Relaxed point defects in CsGaS2 (C2/c)

Each is one defect in a periodic cell, named by the atoms that it adds and removes. Nearby atoms may have rearranged, and its site needn't be the most stable one. Unless it was free, the lattice is the bulk crystal's, which may come from another functional.

One S vacancy (Cs16Ga16S31, charge +2), loosely relaxed in r2SCAN:
63
Lattice="0 -10.6734 0 -10.6735 0 -0.0103 2.6834 0 -16.0546" pbc="T T T"
S -3.316 -8.651 -14.659
Cs -5.872 -6.094 -14.573
S -0.567 -6.09 -14.616
S 2.155 -3.488 -14.621
S -5.993 -0.69 -14.595
Cs 2.064 -8.742 -14.526
Cs -3.408 -3.271 -14.509
Cs -0.749 -0.534 -14.511
Ga 0.402 -4.372 -13.626
Ga -4.658 -9.958 -13.281
Ga -7.323 -1.994 -13.252
Ga -2.04 -7.352 -13.239
S -6.051 -8.617 -12.063
S -0.599 -8.622 -12.035
S -3.326 -5.921 -12.044
S -5.937 -3.38 -12.049
S -0.709 -3.37 -12.044
S -3.328 -0.652 -12.049
S 2.007 -0.657 -12.047
Ga -4.613 -7.351 -10.853
Ga -1.994 -9.964 -10.816
Ga 0.672 -1.987 -10.837
Ga -7.054 -4.374 -10.467
Cs -8.715 -8.741 -9.576
Cs -3.249 -3.271 -9.593
Cs -5.906 -0.537 -9.595
S -6.083 -6.09 -9.474
Cs -0.775 -6.091 -9.532
S -8.804 -3.478 -9.471
S -0.662 -0.69 -9.49
S -3.332 -8.652 -9.44
S -4.682 -2.023 -6.67
S -7.333 -10.017 -6.595
S 0.69 -7.345 -6.645
S -1.995 -4.673 -6.588
Cs -1.999 -10.018 -6.379
Cs -4.666 -7.349 -6.318
Cs -7.346 -4.687 -6.33
Cs 0.678 -2.004 -6.319
Ga -8.682 -8.667 -5.257
Ga -0.637 -6.035 -5.262
Ga -3.362 -3.325 -5.267
Ga -5.978 -0.702 -5.266
S -10.001 -10.037 -4.022
S -4.672 -10.007 -4.017
S -7.321 -7.356 -4.005
S -2.016 -7.347 -4.029
S -4.664 -4.698 -4.017
S 0.665 -4.661 -4.012
S -7.346 -2.004 -4.01
S -1.99 -2.013 -4.026
Ga -0.652 -8.664 -2.784
Ga -8.7 -6.036 -2.778
Ga -5.972 -3.322 -2.775
Ga -3.359 -0.704 -2.776
Cs -4.668 -7.347 -1.711
Cs -1.988 -4.687 -1.692
Cs -10.013 -2.003 -1.711
Cs -7.336 -10.018 -1.643
S -2.004 -10.015 -1.451
S -7.339 -4.672 -1.458
S -10.024 -7.346 -1.392
S -4.655 -2.023 -1.369

One S vacancy (Cs16Ga16S31, charge -2), relaxed in r2SCAN:
63
Lattice="0 -10.6734 0 -10.6735 0 -0.0103 2.6834 0 -16.0546" pbc="T T T"
S -0.923 -6.041 -14.817
S 2.067 -3.133 -14.847
S -3.405 -8.696 -14.712
S -6.016 -0.592 -14.61
Cs 1.935 -8.593 -14.363
Cs -6.088 -5.921 -14.359
Cs -0.579 -0.774 -14.369
Cs -3.295 -3.368 -14.274
Ga -2.069 -7.341 -13.398
Ga -4.682 -9.952 -13.283
Ga 1.068 -4.994 -13.304
Ga -7.367 -2.019 -13.323
S -0.65 -8.616 -12.103
S -0.492 -3.43 -12.068
S -6.008 -8.62 -11.981
S -3.34 -6.018 -12.044
S -6.125 -3.397 -12.035
S -3.329 -0.622 -12.039
S 2.005 -0.61 -12.035
Ga -1.965 -9.957 -10.8
Ga -7.697 -4.985 -10.836
Ga 0.725 -2.045 -10.77
Ga -4.603 -7.342 -10.687
Cs -3.35 -3.359 -9.831
Cs -8.598 -8.592 -9.734
Cs -0.572 -5.932 -9.735
Cs -6.074 -0.771 -9.72
S -0.648 -0.624 -9.474
S -3.244 -8.687 -9.375
S -5.763 -6.023 -9.281
S -8.693 -3.163 -9.25
S 0.674 -7.333 -6.65
S -4.632 -1.994 -6.656
S -7.327 -9.995 -6.603
S -1.986 -4.661 -6.602
Cs -7.313 -4.657 -6.503
Cs -1.989 -10.013 -6.429
Cs -4.627 -7.352 -6.372
Cs 0.642 -1.974 -6.381
Ga -8.68 -8.643 -5.276
Ga -0.64 -6.009 -5.267
Ga -3.334 -3.321 -5.263
Ga -5.972 -0.69 -5.287
S -7.348 -2.006 -4.052
S -4.669 -10.002 -4.02
S 0.67 -10.004 -4.016
S -7.326 -7.325 -4.024
S -2.011 -7.318 -4.014
S -4.662 -4.678 -4.016
S 0.666 -4.645 -4.013
S -1.987 -2.011 -3.986
Ga -0.654 -8.64 -2.767
Ga -8.698 -6.011 -2.774
Ga -5.995 -3.316 -2.777
Ga -3.364 -0.692 -2.755
Cs -4.708 -7.358 -1.668
Cs -9.973 -1.971 -1.668
Cs -7.348 -10.012 -1.594
Cs -2.023 -4.658 -1.501
S -2.007 -9.994 -1.445
S -10.01 -7.334 -1.387
S -7.348 -4.66 -1.447
S -4.7 -1.993 -1.378

One S vacancy (Cs16Ga16S31, charge +1, atomic moments summing to 0.5 μB), loosely relaxed in r2SCAN:
63
Lattice="0 -10.6734 0 -10.6735 0 -0.0103 2.6834 0 -16.0546" pbc="T T T"
S -3.259 -8.634 -14.68
S 2.102 -3.367 -14.671
S -5.96 -0.661 -14.63
Cs 2.04 -8.732 -14.487
S -0.458 -6.073 -14.492
Cs -5.937 -6.035 -14.528
Cs -0.677 -0.636 -14.461
Cs -3.311 -3.327 -14.447
Ga -4.616 -9.95 -13.32
Ga 0.758 -4.553 -13.268
Ga -7.318 -1.979 -13.299
Ga -1.981 -7.344 -13.233
S -6.041 -8.646 -12.112
S -5.983 -3.355 -12.071
S -0.612 -8.65 -11.985
S -3.327 -5.948 -12.045
S -0.665 -3.352 -12.021
S -3.328 -0.655 -12.05
S 2.009 -0.644 -12.042
Ga -4.676 -7.341 -10.86
Ga -2.032 -9.96 -10.775
Ga -7.408 -4.557 -10.826
Ga 0.662 -1.974 -10.791
Cs -3.338 -3.321 -9.653
Cs -8.695 -8.733 -9.612
S -6.198 -6.074 -9.594
Cs -0.714 -6.036 -9.576
Cs -5.974 -0.637 -9.645
S -3.391 -8.638 -9.426
S -8.751 -3.364 -9.43
S -0.692 -0.662 -9.448
S -4.662 -2.012 -6.658
S -7.331 -10.017 -6.591
S 0.682 -7.347 -6.64
S -2 -4.675 -6.584
Cs -2.011 -10.006 -6.387
Cs -4.683 -7.341 -6.359
Cs -7.339 -4.673 -6.392
Cs 0.66 -2 -6.332
Ga -8.679 -8.663 -5.26
Ga -0.64 -6.032 -5.26
Ga -3.355 -3.323 -5.259
Ga -5.973 -0.698 -5.268
S -10 -10.03 -4.022
S -4.671 -9.997 -4.018
S -7.316 -7.347 -4.012
S -2.021 -7.339 -4.022
S -4.664 -4.698 -4.017
S 0.665 -4.66 -4.012
S -7.35 -2.003 -4.024
S -1.986 -2.013 -4.011
Ga -0.654 -8.659 -2.781
Ga -8.697 -6.034 -2.779
Ga -5.979 -3.319 -2.784
Ga -3.364 -0.7 -2.774
Cs -4.652 -7.342 -1.675
Cs -9.997 -2.003 -1.699
Cs -7.321 -10.003 -1.638
Cs -1.995 -4.671 -1.631
S -2.004 -10.015 -1.456
S -7.335 -4.673 -1.462
S -10.018 -7.346 -1.395
S -4.673 -2.012 -1.381

One S vacancy (Cs16Ga16S31, charge -1, atomic moments summing to 0.6 μB), relaxed in r2SCAN:
63
Lattice="0 -10.6734 0 -10.6735 0 -0.0103 2.6834 0 -16.0546" pbc="T T T"
S -3.334 -8.675 -14.69
S 2.069 -3.264 -14.71
S -0.685 -6.046 -14.632
S -5.988 -0.621 -14.634
Cs 1.962 -8.623 -14.381
Cs -6.049 -5.947 -14.399
Cs -0.598 -0.745 -14.391
Cs -3.274 -3.371 -14.328
Ga -4.654 -9.96 -13.307
Ga -2.008 -7.344 -13.33
Ga -7.326 -2.001 -13.312
Ga 1.033 -4.848 -13.121
S -6.028 -8.642 -12.052
S -0.565 -3.398 -12.059
S -0.632 -8.641 -12.038
S -3.336 -6.007 -12.046
S -6.038 -3.355 -12.04
S -3.33 -0.641 -12.045
S 2.007 -0.63 -12.038
Ga -7.64 -4.797 -10.981
Ga -2.006 -9.96 -10.785
Ga -4.664 -7.34 -10.763
Ga 0.685 -2.022 -10.781
Cs -3.361 -3.356 -9.779
Cs -8.628 -8.63 -9.718
Cs -0.611 -5.957 -9.699
Cs -6.046 -0.739 -9.703
S -6.002 -6.029 -9.468
S -0.673 -0.637 -9.463
S -3.328 -8.667 -9.399
S -8.695 -3.263 -9.365
S 0.676 -7.337 -6.656
S -4.644 -2 -6.661
S -7.331 -10.001 -6.605
S -1.995 -4.667 -6.603
Cs -7.328 -4.656 -6.482
Cs -2.004 -10.001 -6.418
Cs -4.671 -7.329 -6.414
Cs 0.657 -1.994 -6.397
Ga -8.681 -8.648 -5.272
Ga -0.642 -6.017 -5.269
Ga -3.342 -3.32 -5.262
Ga -5.973 -0.689 -5.282
S -4.671 -9.993 -4.019
S 0.671 -10.013 -4.014
S -7.321 -7.331 -4.019
S -2.018 -7.325 -4.019
S -4.665 -4.685 -4.017
S 0.665 -4.65 -4.014
S -7.35 -2.002 -4.041
S -1.985 -2.009 -3.997
Ga -0.655 -8.646 -2.771
Ga -8.697 -6.019 -2.773
Ga -5.991 -3.316 -2.778
Ga -3.364 -0.691 -2.761
Cs -7.334 -10.002 -1.606
Cs -4.668 -7.334 -1.621
Cs -9.99 -1.992 -1.64
Cs -2.008 -4.658 -1.531
S -2.004 -10.003 -1.441
S -10.013 -7.337 -1.383
S -7.341 -4.666 -1.444
S -4.691 -1.998 -1.376

One Cs vacancy (Cs15Ga16S32, charge -1), loosely relaxed in r2SCAN:
63
Lattice="0 -10.6734 0 -10.6735 0 -0.0103 2.6834 0 -16.0546" pbc="T T T"
S -3.318 -8.67 -14.721
S 2.026 -3.329 -14.717
S -6.018 -0.645 -14.651
S -0.631 -6.029 -14.637
Cs -5.978 -5.988 -14.446
Cs -3.321 -3.331 -14.385
Cs -0.668 -0.678 -14.44
Cs 2.015 -8.669 -14.317
Ga -4.658 -9.958 -13.315
Ga -1.987 -7.389 -13.302
Ga 0.732 -4.662 -13.311
Ga -7.376 -1.992 -13.307
S -0.638 -8.73 -12.079
S -6.008 -8.608 -12.1
S -8.599 -6.01 -12.097
S -3.275 -5.992 -12.063
S -0.663 -3.38 -12.066
S -5.986 -3.278 -12.057
S -3.374 -0.667 -12.058
S 1.947 -0.645 -12.079
Ga -2.018 -10.008 -10.808
Ga -4.63 -7.335 -10.822
Ga -7.33 -4.632 -10.818
Ga 0.667 -2.025 -10.813
Cs -0.413 -6.248 -9.682
Cs -3.323 -3.338 -9.703
Cs -6.263 -0.397 -9.674
S -5.941 -5.95 -9.498
S -0.715 -0.724 -9.474
S -3.33 -8.671 -9.428
S -8.674 -3.329 -9.434
S -4.664 -1.993 -6.654
S 0.687 -7.348 -6.598
S -1.981 -4.681 -6.59
S -7.334 -9.998 -6.544
Cs -1.972 -9.986 -6.442
Cs -4.688 -7.355 -6.418
Cs -7.357 -4.695 -6.445
Cs 0.69 -1.976 -6.416
Ga -3.345 -3.321 -5.282
Ga -5.978 -0.685 -5.258
Ga -8.684 -8.659 -5.231
Ga -0.635 -6.034 -5.246
S -4.66 -9.998 -3.998
S 0.665 -10.034 -3.981
S -7.314 -7.342 -3.979
S -2.026 -7.338 -4
S -4.664 -4.693 -4.031
S 0.665 -4.651 -3.986
S -7.349 -2.011 -4.017
S -1.984 -2.007 -4.014
Ga -0.657 -8.656 -2.754
Ga -8.696 -6.026 -2.753
Ga -5.985 -3.333 -2.779
Ga -3.35 -0.697 -2.756
Cs -7.341 -10.015 -1.613
Cs -4.662 -7.337 -1.643
Cs -2.009 -4.672 -1.611
Cs -10.004 -1.993 -1.647
S -2.003 -10.012 -1.425
S -10.021 -7.339 -1.368
S -7.332 -4.668 -1.433
S -4.675 -2.022 -1.381

One Ga vacancy (Cs16Ga15S32, charge -3), loosely relaxed in r2SCAN:
63
Lattice="0 -10.6734 0 -10.6735 0 -0.0103 2.6834 0 -16.0546" pbc="T T T"
S -3.291 -8.684 -14.667
Cs -5.975 -5.991 -14.722
S 2.006 -3.314 -14.661
S -0.655 -6.008 -14.594
S -5.987 -0.671 -14.598
Cs -0.631 -0.647 -14.495
Cs 1.978 -8.708 -14.402
Cs -3.272 -3.288 -14.415
Ga -4.635 -9.979 -13.295
Ga -2.009 -7.349 -13.275
Ga 0.706 -4.655 -13.288
Ga -7.335 -2.025 -13.285
S -6.015 -8.662 -12.061
S -8.654 -6.025 -12.054
S -0.649 -8.661 -12
S -3.344 -5.985 -12.042
S -5.979 -3.358 -12.044
S -0.659 -3.339 -12.023
S -8.658 -0.666 -12.017
S -3.325 -0.672 -12.027
Ga -2.02 -9.983 -10.772
Ga -4.669 -7.345 -10.802
Ga -7.35 -4.667 -10.795
Ga 0.704 -2.037 -10.763
Cs -3.349 -3.352 -9.655
Cs -8.652 -8.677 -9.631
Cs -0.667 -5.997 -9.602
Cs -6 -0.683 -9.635
S -6.009 -6.01 -9.453
S -0.669 -0.68 -9.455
S -3.358 -8.671 -9.412
S -8.661 -3.36 -9.396
S -7.403 -10.136 -6.695
S 0.617 -7.399 -6.741
S -2.125 -4.735 -6.692
S -4.652 -2.002 -6.709
Cs -1.973 -9.981 -6.347
Cs -4.672 -7.332 -6.311
Cs 0.672 -2.011 -6.305
Cs -7.422 -4.756 -6.14
Ga -8.659 -8.631 -5.277
Ga -0.619 -5.996 -5.274
Ga -3.335 -3.322 -5.305
Ga -5.98 -0.681 -5.317
S -7.259 -7.42 -4.162
S 0.587 -4.589 -4.162
S -4.659 -9.992 -4.079
S 0.638 -10.024 -4.051
S -2.014 -7.37 -4.059
S -1.982 -1.994 -4.064
S -4.628 -4.612 -3.982
S -7.272 -1.968 -3.992
Ga -3.341 -0.668 -2.81
Ga -0.617 -8.621 -2.705
Ga -5.923 -3.259 -2.625
Cs -4.847 -7.193 -1.798
Cs -9.862 -2.176 -1.807
Cs -7.501 -9.823 -1.726
Cs -1.812 -4.839 -1.723
S -2.035 -10.03 -1.483
S -4.576 -1.893 -1.344
S -10.188 -7.522 -1.163
S -7.122 -4.45 -1.226

One Ga vacancy (Cs16Ga15S32, charge -2, atomic moments summing to 0.6 μB), loosely relaxed in r2SCAN:
63
Lattice="0 -10.6734 0 -10.6735 0 -0.0103 2.6834 0 -16.0546" pbc="T T T"
S -3.292 -8.687 -14.682
Cs -5.975 -5.995 -14.669
S 2.017 -3.32 -14.671
S -0.651 -6.008 -14.602
S -5.978 -0.672 -14.608
Cs -0.636 -0.649 -14.476
Cs 1.971 -8.715 -14.382
Cs -3.285 -3.296 -14.411
Ga -4.627 -9.98 -13.297
Ga -2.009 -7.354 -13.285
Ga 0.709 -4.649 -13.294
Ga -7.328 -2.025 -13.291
S -6.01 -8.66 -12.069
S -8.649 -6.017 -12.056
S -3.344 -5.984 -12.057
S -0.655 -8.666 -12.004
S -5.971 -3.347 -12.038
S -0.662 -3.33 -12.039
S -8.652 -0.664 -12.03
S -3.325 -0.67 -12.018
Ga -2.028 -9.973 -10.759
Ga -4.655 -7.352 -10.811
Ga -7.351 -4.651 -10.8
Ga 0.696 -2.023 -10.781
Cs -8.651 -8.683 -9.693
Cs -0.676 -5.989 -9.654
Cs -3.325 -3.34 -9.667
Cs -5.994 -0.66 -9.635
S -5.999 -6.008 -9.47
S -0.664 -0.679 -9.453
S -3.361 -8.656 -9.388
S -8.671 -3.341 -9.402
S 0.491 -7.531 -6.845
S -4.611 -1.958 -6.667
S -7.353 -10.026 -6.614
S -2.02 -4.687 -6.606
Cs -2.019 -10.031 -6.358
Cs -7.2 -4.54 -6.413
Cs -4.743 -7.351 -6.25
Cs 0.664 -2.088 -6.244
Ga -8.788 -8.624 -5.335
Ga -0.608 -6.126 -5.336
Ga -3.323 -3.309 -5.252
Ga -5.968 -0.659 -5.266
S -7.664 -7.071 -4.216
S -9.729 -5.004 -4.226
S -2.027 -7.382 -4.054
S -4.674 -9.967 -4.013
S 0.628 -10.042 -4.044
S -4.636 -4.621 -3.983
S -7.285 -1.97 -3.998
S -1.957 -2.014 -4.001
Ga -3.331 -0.663 -2.751
Ga -0.629 -8.637 -2.689
Ga -5.941 -3.267 -2.628
Cs -9.822 -2.217 -1.754
Cs -7.535 -9.78 -1.715
Cs -4.891 -7.154 -1.746
Cs -1.766 -4.877 -1.711
S -2.031 -10.028 -1.446
S -7.147 -4.474 -1.25
S -4.593 -1.91 -1.346
S -10.187 -7.524 -1.171

One interstitial S atom (Cs16Ga16S33, charge -2), relaxed in r2SCAN:
65
Lattice="0 -10.6734 0 -10.6735 0 -0.0103 2.6834 0 -16.0546" pbc="T T T"
S -2.956 -5.762 -15.656
S -3.249 -8.976 -14.704
S 2.151 -3.32 -14.612
S 0.056 -6.325 -14.471
Cs -5.969 -5.968 -14.462
S -5.984 -0.658 -14.515
Cs 2.199 -8.806 -14.252
Cs -3.435 -2.996 -14.284
Cs -0.606 -0.636 -14.325
Ga -2.21 -6.949 -13.923
Ga -4.53 -10.028 -13.197
Ga 0.929 -4.715 -13.207
Ga -7.286 -2.024 -13.201
S -0.638 -8.64 -12.065
S -3.26 -5.964 -12.071
S -5.889 -8.657 -11.973
S -0.54 -3.388 -12.045
S -8.622 -0.679 -11.953
S -8.454 -5.999 -11.854
S -5.907 -3.283 -11.913
S -3.286 -0.689 -11.83
Ga -1.878 -9.908 -10.783
Ga -4.477 -7.332 -10.774
Ga 0.743 -2.064 -10.715
Ga -7.204 -4.623 -10.628
Cs -8.685 -8.701 -9.752
Cs -0.661 -6.066 -9.784
Cs -3.238 -3.359 -9.709
Cs -5.959 -0.619 -9.615
S -5.796 -5.961 -9.362
S -0.618 -0.731 -9.401
S -3.235 -8.637 -9.319
S -8.589 -3.305 -9.286
S 0.631 -7.346 -6.707
S -4.737 -2.076 -6.714
S -7.377 -9.958 -6.642
S -2.133 -4.716 -6.634
Cs -2.017 -10.057 -6.464
Cs -4.71 -7.344 -6.389
Cs -7.383 -4.709 -6.408
Cs 0.606 -2.034 -6.394
Ga -6.048 -0.713 -5.366
Ga -8.736 -8.629 -5.296
Ga -0.732 -6.043 -5.342
Ga -3.459 -3.368 -5.275
S -4.709 -10.038 -4.149
S 0.631 -10.024 -4.055
S -2.069 -7.378 -4.102
S 0.503 -4.652 -4.089
S -7.441 -1.954 -4.117
S -7.408 -7.311 -4.012
S -4.785 -4.697 -3.996
S -2.073 -2.069 -4.035
Ga -0.696 -8.654 -2.815
Ga -8.836 -5.974 -2.824
Ga -6.124 -3.28 -2.808
Ga -3.445 -0.722 -2.829
Cs -4.577 -7.633 -1.842
Cs -10.163 -2.002 -1.678
Cs -7.449 -9.982 -1.583
S -7.719 -4.393 -1.611
S -2.032 -10.065 -1.521
S -10.114 -7.327 -1.43
Cs -2.345 -4.676 -1.377
S -4.802 -1.941 -1.427

One interstitial S atom (Cs16Ga16S33, charge -1, atomic moments summing to 0.6 μB), loosely relaxed in r2SCAN:
65
Lattice="0 -10.6734 0 -10.6735 0 -0.0103 2.6834 0 -16.0546" pbc="T T T"
S -2.387 -5.711 -15.355
S -3.404 -8.849 -14.692
S 2.144 -3.285 -14.643
S 0.05 -6.253 -14.485
Cs -5.847 -6.015 -14.465
S -6.05 -0.609 -14.543
Cs -0.644 -0.62 -14.419
Cs 2.197 -8.758 -14.336
Cs -3.534 -2.94 -14.335
Ga -2.146 -7.202 -13.557
Ga -4.643 -9.998 -13.208
Ga 0.927 -4.613 -13.219
Ga -7.329 -1.98 -13.221
S -0.75 -8.58 -12.162
S -0.595 -3.341 -12.089
S -3.329 -5.941 -12.014
S -8.667 -0.617 -11.998
S -5.971 -8.64 -11.945
S -8.476 -5.968 -11.926
S -5.941 -3.241 -11.938
S -3.336 -0.657 -11.908
Ga -1.978 -9.894 -10.807
Ga 0.697 -2.008 -10.775
Ga -4.576 -7.308 -10.74
Ga -7.252 -4.584 -10.671
Cs -8.713 -8.66 -9.74
Cs -0.649 -6.003 -9.75
Cs -3.272 -3.312 -9.705
Cs -5.984 -0.62 -9.613
S -0.638 -0.624 -9.473
S -5.899 -5.95 -9.367
S -8.665 -3.284 -9.351
S -3.266 -8.621 -9.348
S 0.621 -7.374 -6.697
S -4.715 -2.083 -6.7
S -7.394 -10.028 -6.648
S -2.069 -4.72 -6.647
Cs -2.03 -10.051 -6.429
Cs -4.704 -7.362 -6.383
Cs -7.398 -4.708 -6.404
Cs 0.607 -2.033 -6.389
Ga -8.743 -8.682 -5.31
Ga -0.703 -6.055 -5.318
Ga -3.406 -3.385 -5.289
Ga -6.048 -0.753 -5.348
S -4.714 -10.076 -4.123
S 0.623 -10.058 -4.051
S -7.397 -7.364 -4.052
S -2.045 -7.379 -4.062
S 0.564 -4.689 -4.05
S -7.418 -2.026 -4.079
S -4.735 -4.722 -4.023
S -2.05 -2.072 -4.033
Ga -0.683 -8.682 -2.794
Ga -8.782 -6.042 -2.812
Ga -6.068 -3.344 -2.798
Ga -3.419 -0.736 -2.811
Cs -4.67 -7.582 -1.885
Cs -10.093 -2.066 -1.695
Cs -7.43 -10.038 -1.641
S -2.037 -10.063 -1.491
Cs -2.219 -4.694 -1.464
S -7.504 -4.619 -1.52
S -10.069 -7.365 -1.409
S -4.77 -1.99 -1.419

One interstitial Cs atom (Cs17Ga16S32, charge +1), loosely relaxed in r2SCAN:
65
Lattice="0 -10.6734 0 -10.6735 0 -0.0103 2.6834 0 -16.0546" pbc="T T T"
Cs -3.33 -6.004 -15.788
S -3.082 -8.96 -14.598
S 1.944 -3.276 -14.617
S -6.048 -0.618 -14.55
S -0.407 -6.202 -14.515
Cs 2.058 -8.786 -14.387
Cs -0.548 -0.729 -14.413
Cs -6.495 -5.798 -14.333
Cs -3.507 -2.877 -14.248
Ga -4.631 -9.991 -13.214
Ga -1.846 -7.524 -13.176
Ga 0.693 -4.633 -13.194
Ga -7.399 -1.983 -13.22
S -3.283 -6.032 -12.216
S -5.992 -8.59 -12.09
S -6.022 -3.314 -12
S -0.719 -3.326 -12.013
S -0.525 -8.768 -11.891
S 1.966 -5.992 -11.897
S -3.37 -0.651 -11.871
S 1.981 -0.631 -11.95
Ga -4.597 -7.313 -10.84
Ga -1.991 -9.991 -10.672
Ga -7.367 -4.62 -10.705
Ga 0.665 -2.033 -10.736
Cs -3.344 -3.381 -9.678
Cs -8.579 -8.628 -9.639
Cs -0.685 -6.007 -9.614
Cs -6.012 -0.655 -9.604
S -5.918 -5.961 -9.484
S -3.312 -8.588 -9.395
S -0.679 -0.719 -9.381
S -8.688 -3.318 -9.341
S 0.761 -7.317 -6.696
S -4.672 -2.076 -6.701
S -7.28 -9.923 -6.631
S -2.067 -4.711 -6.632
Cs -1.982 -10.02 -6.434
Cs -4.665 -7.327 -6.4
Cs -7.327 -4.669 -6.412
Cs 0.669 -1.997 -6.383
Ga -0.616 -6.016 -5.378
Ga -5.982 -0.708 -5.381
Ga -8.627 -8.607 -5.272
Ga -3.39 -3.373 -5.27
S -4.621 -10.091 -4.118
S -9.926 -10.018 -4.061
S -1.914 -7.383 -4.125
S 0.599 -4.629 -4.099
S -7.376 -1.926 -4.112
S -4.716 -4.698 -3.954
S -1.987 -2.078 -4.045
S -7.302 -7.289 -3.95
Ga -0.579 -8.677 -2.815
Ga -8.776 -5.963 -2.84
Ga -6.044 -3.226 -2.84
Ga -3.34 -0.764 -2.808
Cs -4.286 -7.716 -2.058
Cs -10.125 -1.879 -1.699
Cs -7.314 -10.039 -1.635
Cs -1.977 -4.69 -1.633
S -7.714 -4.289 -1.613
S -1.945 -10.066 -1.501
S -10.011 -7.316 -1.404
S -4.701 -2.006 -1.386

One interstitial Ga atom (Cs16Ga17S32, charge +3), loosely relaxed in r2SCAN:
65
Lattice="0 -10.6734 0 -10.6735 0 -0.0103 2.6834 0 -16.0546" pbc="T T T"
Ga -3.258 -6.204 -15.215
S -3.272 -8.505 -14.793
S -0.936 -5.931 -14.765
S 1.764 -3.078 -14.706
S -6.194 -0.489 -14.668
Cs -6.649 -5.655 -14.556
Cs 1.896 -8.671 -14.476
Cs -0.68 -0.554 -14.452
Cs -3.603 -2.807 -14.421
Ga -4.892 -9.828 -13.332
Ga 0.525 -4.335 -13.261
Ga -7.525 -1.838 -13.288
Ga -1.899 -7.367 -13.174
S -3.531 -5.854 -12.611
S -6.217 -8.421 -12.24
S -3.443 -0.394 -12.152
S 1.731 -5.852 -12.125
S -6.147 -3.208 -12.133
S -0.916 -3.148 -12.063
S -0.581 -8.593 -11.976
S 1.871 -0.493 -11.996
Ga -4.839 -7.127 -11.033
Ga -7.552 -4.489 -10.889
Ga -2.118 -9.817 -10.796
Ga 0.523 -1.875 -10.794
Cs -3.418 -3.353 -9.69
Cs -8.621 -8.599 -9.603
S -3.416 -8.294 -9.65
S -6.107 -5.822 -9.648
Cs -6.033 -0.651 -9.64
Cs -0.611 -5.904 -9.526
S -8.822 -3.215 -9.461
S -0.86 -0.555 -9.477
S 0.879 -7.386 -6.582
S -4.607 -2.201 -6.615
S -7.234 -10.198 -6.523
S -1.801 -4.763 -6.49
Cs -1.917 -10.084 -6.395
Cs -4.566 -7.424 -6.408
Cs -7.238 -4.763 -6.358
Cs 0.772 -2.108 -6.309
Ga -8.549 -8.791 -5.236
Ga -0.422 -6.104 -5.172
Ga -3.219 -3.44 -5.239
Ga -5.899 -0.906 -5.21
S -9.878 -10.168 -4.028
S -4.566 -10.188 -4.036
S -1.823 -7.451 -4.026
S -1.86 -2.126 -4.002
S -7.147 -7.515 -3.94
S -4.501 -4.85 -3.946
S -9.765 -4.814 -3.788
S -7.207 -2.234 -3.823
Ga -0.53 -8.825 -2.779
Ga -3.208 -0.803 -2.769
Ga -8.614 -6.403 -2.685
Ga -5.605 -3.357 -2.724
Cs -4.34 -7.663 -1.925
Cs -7.221 -10.148 -1.642
Cs -1.886 -4.786 -1.629
Cs -10.006 -1.998 -1.646
S -1.879 -10.137 -1.443
S -9.902 -7.61 -1.293
S -4.441 -2.104 -1.277
S -6.879 -5.185 -0.977

One interstitial Ga atom (Cs16Ga17S32, charge +1), loosely relaxed in r2SCAN:
65
Lattice="0 -10.6734 0 -10.6735 0 -0.0103 2.6834 0 -16.0546" pbc="T T T"
Ga -3.22 -6.206 -15.026
S 1.922 -3.232 -14.666
S -3.098 -8.782 -14.609
S -6.065 -0.585 -14.611
S -0.571 -6.152 -14.548
Cs -6.452 -5.752 -14.538
Cs -3.523 -2.936 -14.459
Cs -0.588 -0.702 -14.457
Cs 2.037 -8.743 -14.444
Ga -4.674 -9.961 -13.263
Ga -7.399 -1.961 -13.255
Ga 0.664 -4.572 -13.244
Ga -1.776 -7.536 -13.074
S -3.247 -6.034 -12.182
S -6.021 -8.552 -12.147
S -6.017 -3.312 -12.066
S 1.945 -5.98 -12.016
S -0.75 -3.299 -12.047
S -3.357 -0.629 -12.004
S 1.978 -0.616 -11.974
S -0.484 -8.808 -11.851
Ga -4.643 -7.312 -10.858
Ga -7.377 -4.62 -10.795
Ga 0.646 -2.015 -10.769
Ga -2.022 -10.028 -10.69
Cs -3.361 -3.363 -9.686
Cs -8.555 -8.603 -9.612
Cs -0.647 -5.977 -9.589
Cs -6.007 -0.67 -9.638
S -5.956 -5.954 -9.521
S -3.343 -8.604 -9.443
S -8.697 -3.33 -9.413
S -0.716 -0.74 -9.387
S 0.711 -7.348 -6.67
S -4.65 -2.025 -6.686
S -7.305 -10.013 -6.616
S -1.991 -4.681 -6.611
Cs -1.985 -10.017 -6.412
Cs -4.656 -7.334 -6.397
Cs -7.318 -4.672 -6.414
Cs 0.682 -2.011 -6.363
Ga -8.661 -8.669 -5.287
Ga -0.617 -6.03 -5.304
Ga -3.341 -3.332 -5.286
Ga -5.963 -0.713 -5.302
S -4.645 -10.023 -4.061
S -1.973 -7.358 -4.064
S -9.972 -10.043 -4.046
S -7.307 -7.35 -4.03
S -4.654 -4.7 -4.035
S 0.664 -4.662 -4.033
S -7.345 -1.996 -4.046
S -1.969 -2.029 -4.033
Ga -0.619 -8.675 -2.803
Ga -8.698 -6.036 -2.809
Ga -5.969 -3.31 -2.813
Ga -3.344 -0.716 -2.797
Cs -4.549 -7.455 -1.902
Cs -2.013 -4.672 -1.65
Cs -10.008 -1.991 -1.712
Cs -7.322 -10 -1.65
S -1.984 -10.026 -1.482
S -7.374 -4.628 -1.512
S -9.999 -7.36 -1.409
S -4.66 -2.014 -1.394
